Relaxed structures: Pnma Co2Si(001) on Ama2 Sr2SnS4(010)

4 cells of Co2Si(001) on 1 of Sr2SnS4(010), with [010] along [001]; the film is strained by +4.2% and −0.6% in the plane and −0.9% along its normal. The learned potential PET-MAD placed the film on the substrate, for up to three pairs of terminations. DFT then relaxed up to 6 Å on each side of the interface, with the rest of the substrate held and the rest of the film rigid, and the same atoms of each slab alone.

The interface (64 Co, 32 S, 32 Si, 8 Sn and 16 Sr atoms), relaxed in r2SCAN+rVV10:
152
Lattice="7.2748 0 0 0 9.9942 0 0 0 48" pbc="T T F"
Sr 0.208 0.11 7.147
S 1.167 7.399 7.194
S 5.874 2.491 7.264
Sr 3.696 7.238 8.674
Sn 4.101 2.502 8.84
S 2.452 0.713 8.863
S 2.704 4.449 8.9
S 5.862 9.205 9.307
Sn 0.107 7.332 9.367
S 5.97 5.468 9.608
Sr 0.353 2.994 9.785
S 5.095 2.353 11.049
S 1.844 7.452 11.048
Sr 3.577 9.965 11.709
Sr 3.781 4.912 11.792
S 1.905 2.499 12.361
S 4.982 7.496 12.448
Sr 0.284 7.496 13.693
Sn 0.196 2.499 14.033
S 6.074 0.548 14.063
S 6.074 4.449 14.063
S 2.436 5.546 14.556
Sn 3.834 7.496 14.586
S 2.436 9.446 14.556
Sr 3.922 2.499 14.925
S 1.344 2.499 16.17
S 5.542 7.496 16.258
Sr 7.27 0 16.891
Sr 7.27 4.997 16.891
S 5.542 2.499 17.524
S 1.344 7.496 17.611
Sr 3.922 7.496 18.856
S 2.436 0.548 19.226
Sn 3.834 2.499 19.196
S 2.436 4.449 19.226
S 6.074 5.546 19.719
Sn 0.196 7.496 19.749
S 6.074 9.446 19.719
Sr 0.284 2.499 20.089
S 4.982 2.499 21.334
S 1.905 7.496 21.421
Sr 3.51 5.007 22.187
Sr 3.784 9.954 22.182
S 1.8 2.449 22.774
S 4.916 7.326 23.637
Sr 0.316 8.361 23.723
S 5.589 4.011 24.001
S 5.775 0.504 24.461
Sn 0.019 2.35 24.496
S 1.97 5.942 24.933
S 2.412 9.755 24.997
Sr 3.539 2.415 25.392
Sn 3.547 7.705 25.736
Sr 6.567 5.698 25.92
S 6.731 8.332 27.057
S 6.611 3.058 27.219
Co 4.844 7.723 27.941
Co 1.197 2.731 28.112
Co 1.197 7.708 28.146
Co 4.795 2.688 28.187
Si 4.722 0.441 28.399
Si 1.269 0.492 28.41
Si 1.328 5.457 28.443
Si 4.712 5.512 28.453
Co 6.649 4.232 29.035
Co 6.622 9.215 28.998
Co 3.036 4.116 29.124
Co 2.97 9.131 29.123
Co 2.997 1.617 29.501
Co 6.656 1.635 29.517
Co 3.017 6.643 29.544
Co 6.634 6.636 29.504
Si 1.194 2.876 30.337
Si 4.832 7.894 30.26
Si 4.838 2.848 30.394
Si 1.179 7.856 30.362
Co 1.175 0.196 30.635
Co 4.847 0.215 30.634
Co 4.853 5.189 30.649
Co 1.19 5.206 30.658
Co 3.01 3.525 31.512
Co 6.663 3.54 31.51
Co 3.025 8.521 31.503
Co 6.635 8.525 31.489
Si 3.009 0.842 31.767
Si 6.651 0.85 31.788
Si 3.021 5.837 31.785
Si 6.652 5.864 31.781
Co 4.832 7.071 32.54
Co 1.197 2.063 32.551
Co 4.83 2.058 32.566
Co 1.199 7.064 32.56
Co 1.194 4.561 33.033
Co 4.832 4.563 33.028
Co 1.196 9.559 33.021
Co 4.834 9.559 33.024
Si 3.015 3.334 33.78
Si 6.652 3.334 33.78
Si 3.015 8.331 33.78
Si 6.652 8.331 33.78
Co 3.014 1.018 34.058
Co 6.651 1.018 34.058
Co 3.014 6.015 34.058
Co 6.651 6.015 34.058
Co 1.195 2.709 34.961
Co 4.832 2.709 34.961
Co 1.195 7.706 34.961
Co 4.832 7.706 34.961
Si 1.195 0.397 35.238
Si 4.833 0.397 35.238
Si 1.195 5.394 35.238
Si 4.833 5.394 35.238
Co 3.014 4.179 35.984
Co 6.651 4.179 35.984
Co 3.014 9.176 35.984
Co 6.651 9.176 35.984
Co 3.013 1.683 36.445
Co 6.651 1.683 36.445
Co 3.013 6.68 36.445
Co 6.651 6.68 36.445
Si 1.195 2.866 37.234
Si 4.832 2.866 37.234
Si 1.195 7.863 37.234
Si 4.832 7.863 37.234
Co 1.194 0.187 37.514
Co 4.831 0.187 37.514
Co 1.194 5.185 37.514
Co 4.831 5.185 37.514
Co 3.013 3.514 38.35
Co 6.65 3.514 38.35
Co 3.013 8.511 38.35
Co 6.65 8.511 38.35
Si 3.013 0.884 38.61
Si 6.651 0.884 38.61
Si 3.013 5.881 38.61
Si 6.651 5.881 38.61
Co 1.193 2.082 39.502
Co 4.83 2.082 39.502
Co 1.193 7.079 39.502
Co 4.83 7.079 39.502
Co 1.195 4.537 39.881
Co 4.832 4.537 39.881
Co 1.195 9.534 39.881
Co 4.832 9.534 39.881
Si 3.013 3.216 40.609
Si 6.65 3.216 40.609
Si 3.013 8.213 40.609
Si 6.65 8.213 40.609
Co 3.014 0.84 40.778
Co 6.651 0.84 40.778
Co 3.014 5.837 40.778
Co 6.651 5.837 40.778

The strained slab of Pnma Co2Si(001) alone (64 Co and 32 Si atoms), relaxed in r2SCAN+rVV10:
96
Lattice="7.2748 0 0 0 9.9942 0 0 0 25.6" pbc="T T F"
Co 1.209 2.829 6.478
Co 4.847 2.828 6.478
Co 1.208 7.825 6.478
Co 4.847 7.826 6.478
Si 1.209 0.436 6.654
Si 4.846 0.436 6.654
Si 1.21 5.434 6.654
Si 4.845 5.434 6.654
Co 3.028 4.18 7.427
Co 6.665 4.18 7.427
Co 3.027 9.175 7.429
Co 6.665 9.176 7.428
Co 3.028 1.624 7.745
Co 6.665 1.623 7.744
Co 3.028 6.62 7.746
Co 6.665 6.621 7.745
Si 1.209 2.859 8.656
Si 4.846 2.86 8.656
Si 1.209 7.857 8.656
Si 4.846 7.856 8.656
Co 1.209 0.227 8.933
Co 4.847 0.226 8.933
Co 1.209 5.223 8.932
Co 4.846 5.224 8.932
Co 3.028 3.561 9.794
Co 6.665 3.562 9.794
Co 3.028 8.558 9.794
Co 6.665 8.559 9.794
Si 3.028 0.888 10.059
Si 6.665 0.888 10.059
Si 3.028 5.885 10.059
Si 6.665 5.884 10.06
Co 1.209 2.093 10.851
Co 4.847 2.093 10.851
Co 1.209 7.09 10.851
Co 4.846 7.09 10.851
Co 1.209 4.593 11.315
Co 4.846 4.593 11.315
Co 1.209 9.59 11.315
Co 4.846 9.59 11.315
Si 3.028 3.359 12.07
Si 6.666 3.359 12.07
Si 3.028 8.357 12.07
Si 6.666 8.357 12.07
Co 3.027 1.044 12.349
Co 6.665 1.044 12.349
Co 3.027 6.041 12.349
Co 6.665 6.041 12.349
Co 1.209 2.735 13.252
Co 4.846 2.735 13.252
Co 1.209 7.732 13.252
Co 4.846 7.732 13.252
Si 1.209 0.423 13.529
Si 4.846 0.423 13.529
Si 1.209 5.42 13.529
Si 4.846 5.42 13.529
Co 3.027 4.205 14.274
Co 6.665 4.205 14.274
Co 3.027 9.202 14.274
Co 6.665 9.202 14.274
Co 3.027 1.708 14.736
Co 6.664 1.708 14.736
Co 3.027 6.705 14.736
Co 6.664 6.705 14.736
Si 1.208 2.892 15.525
Si 4.846 2.892 15.525
Si 1.208 7.889 15.525
Si 4.846 7.889 15.525
Co 1.208 0.213 15.804
Co 4.845 0.213 15.804
Co 1.208 5.21 15.804
Co 4.845 5.21 15.804
Co 3.026 3.539 16.641
Co 6.664 3.539 16.641
Co 3.026 8.537 16.641
Co 6.664 8.537 16.641
Si 3.027 0.91 16.901
Si 6.664 0.91 16.901
Si 3.027 5.907 16.901
Si 6.664 5.907 16.901
Co 1.206 2.107 17.793
Co 4.844 2.107 17.793
Co 1.206 7.104 17.793
Co 4.844 7.104 17.793
Co 1.208 4.562 18.172
Co 4.846 4.562 18.172
Co 1.208 9.56 18.172
Co 4.846 9.56 18.172
Si 3.026 3.241 18.9
Si 6.663 3.241 18.9
Si 3.026 8.238 18.9
Si 6.663 8.238 18.9
Co 3.027 0.866 19.069
Co 6.665 0.866 19.069
Co 3.027 5.863 19.069
Co 6.665 5.863 19.069
